Relaxed point defects in TiK2Au2Te4 (I222)

Each is one defect in a periodic cell, named by the atoms that it adds and removes. Nearby atoms may have rearranged, and its site needn't be the most stable one. Unless it was free, the lattice is the bulk crystal's, which may come from another functional.

One interstitial H atom (Au12HK12Te24Ti6, charge +1), loosely relaxed in r2SCAN+rVV10:
55
Lattice="-4.6015 -4.313 10.773 4.6015 4.313 10.773 -4.6015 12.9391 3.591" pbc="T T T"
K -0.041 4.043 3.599
Au -1.23 -0.817 4.435
Te -3.232 5.83 5.176
Te -1.756 1.523 5.699
Au -3.383 12.919 6.968
K -4.765 8.832 7.056
Ti -0.189 0.012 7.197
K -0.077 4.358 7.21
Au -3.623 5.894 8.288
Te -1.774 -1.496 8.64
Te 1.43 1.503 8.75
Te -3.217 2.886 8.92
Te -1.453 7.252 8.905
Te -3.154 11.488 9.2
H -1.985 1.837 9.755
Au -0.731 0.503 10.154
Au 1.253 8.66 10.633
K -4.521 0.064 10.695
K -4.608 8.609 10.684
Ti -4.466 4.308 10.833
K -0.056 4.29 10.781
K -0.135 12.632 10.77
Au -1.215 7.815 11.635
Te -3.02 -2.785 12.092
Te -6.05 2.873 12.43
Te -3.062 5.849 12.417
Te 2.993 3.079 12.462
Te -1.518 1.16 12.702
Te -7.763 7.102 12.669
Te 1.429 7.217 12.858
Te -1.8 10.167 12.862
Au -3.231 3.149 13.14
K -0.065 4.318 14.343
K -4.78 8.611 14.269
K 0.088 12.983 14.344
Ti -0.255 8.67 14.395
Au -5.288 3.862 14.894
Au -3.131 13.912 15.466
Te -1.858 7.138 15.818
Te 1.574 1.503 16.015
Te -3.164 2.71 16.245
Te -3.042 11.359 16.342
Te -6.307 5.795 16.395
Au -0.83 9.137 17.271
Ti -4.661 4.291 17.78
K -0.163 4.159 17.858
K -4.598 8.605 17.88
Ti -4.405 12.869 18.005
Au -0.757 -0.363 18.504
Te -3.011 5.789 19.271
Te -6.019 11.471 19.627
Te -1.631 9.724 19.894
Te -1.755 1.543 20.034
Au -3.253 11.789 20.493
Ti -0.081 0.029 21.393

One interstitial H atom (Au12HK12Te24Ti6, atomic moments summing to 0.8 μB), relaxed in r2SCAN+rVV10:
55
Lattice="-4.6015 -4.313 10.773 4.6015 4.313 10.773 -4.6015 12.9391 3.591" pbc="T T T"
K -0.207 4.449 3.474
Au 0.932 1.473 4.595
Te -3.216 5.74 5.178
Te -1.659 1.432 5.515
Te -1.75 10.047 5.664
K -0.232 4.299 7.031
Ti -0.053 -0.029 7.098
K -4.797 8.597 7.117
Au -5.223 12.064 7.782
Au -3.427 5.572 8.137
Au 2.755 3.391 8.282
Te -1.637 -1.386 8.66
Te -1.405 7.183 8.829
Te -2.876 2.791 9.036
Te -3.178 11.203 9.307
Au -0.829 1.003 9.858
H -3.546 -2.883 10.549
Au 1.282 8.574 10.52
K -4.41 -0.007 10.681
Ti -4.347 4.252 10.678
K 0.09 4.416 10.693
K -4.904 8.521 10.705
K 0.108 12.564 10.727
Au -1.251 7.869 11.526
Te -3.086 5.896 12.309
Te -3.295 -2.931 12.44
Te -5.983 2.901 12.36
Te 3.096 3.02 12.445
Te -2.851 13.996 12.492
Te -1.527 1.212 12.566
Te -7.553 7.102 12.718
Te 1.495 7.186 12.77
Te -1.682 10.158 12.884
Au -3.103 3.279 13.195
K 0.104 4.212 14.229
K -4.764 8.805 14.312
Ti -0.192 8.585 14.372
K 0.202 12.961 14.363
Au -5.258 3.919 14.839
Au -3.166 13.888 15.575
Te -1.854 7.04 15.709
Te 1.405 1.382 15.972
Te -3.126 2.751 16.214
Te -3.093 11.306 16.408
Au -0.829 8.842 17.339
Ti -4.617 4.291 17.78
K -0.055 4.399 17.785
K -4.842 8.562 17.895
Ti -4.59 12.82 17.918
Te -2.962 5.82 19.236
Te -6.083 11.408 19.648
Te -1.531 1.662 19.701
Te -1.487 9.858 19.848
Ti -0.069 -0.017 21.249
Au -3.959 13.394 21.968

One interstitial H atom (Au12HK12Te24Ti6, charge -1), relaxed in r2SCAN+rVV10:
55
Lattice="-4.6015 -4.313 10.773 4.6015 4.313 10.773 -4.6015 12.9391 3.591" pbc="T T T"
Au -1.072 1.411 2.636
Te -3.07 5.794 5.129
Te -1.543 1.292 5.491
Te -1.663 10.101 5.814
Au -3.395 3.128 6.105
K -0.092 4.199 7.082
K -4.726 8.723 7.247
Ti -0.16 8.513 7.269
Au -3.76 13.052 7.724
Te -1.834 6.956 8.596
Te -1.738 -1.606 8.663
Te 1.25 1.516 8.842
Te -3.224 2.69 9.066
Te -2.819 11.46 9.554
Au -0.842 0.361 10.207
Au -0.799 8.733 10.227
Ti -4.591 4.284 10.665
K 0.067 4.296 10.672
K -4.526 -0.33 10.785
K -4.472 8.566 10.823
Ti -4.685 12.849 10.843
Au 1.002 10.242 11.573
Au 1.198 1.131 11.979
Te -2.837 5.709 12.086
Te -5.985 2.777 12.427
Te 1.467 7.114 12.538
Te -1.61 1.394 12.627
Te -1.484 9.909 12.733
Te -6.99 7.088 12.983
H -0.683 15.293 13.423
Au -3.356 4.081 14.05
Ti -0.012 16.783 13.999
Ti -0.075 -0.068 14.297
K -4.66 0.145 14.347
K 0.158 4.252 14.284
K -0.271 12.863 14.348
Ti 0.141 8.509 14.359
K -4.522 9.002 14.503
Au -5.984 3.673 15.003
Te -1.849 -1.51 15.626
Te 1.413 1.396 15.984
Te -1.515 7.158 16.01
Te -7.78 9.576 15.96
Te -1.452 15.772 16.128
Te -3.115 2.826 16.372
Te -3.017 11.375 16.543
Au -1.191 0.635 17.114
K -0.11 4.213 17.927
K -4.568 8.522 18.205
Au -0.851 8.22 18.524
Te -3.125 5.627 19.559
Te -1.509 1.249 19.765
Te -1.702 10.114 20.139
K -4.81 9.724 21.788
Au -3.447 13.066 22.027
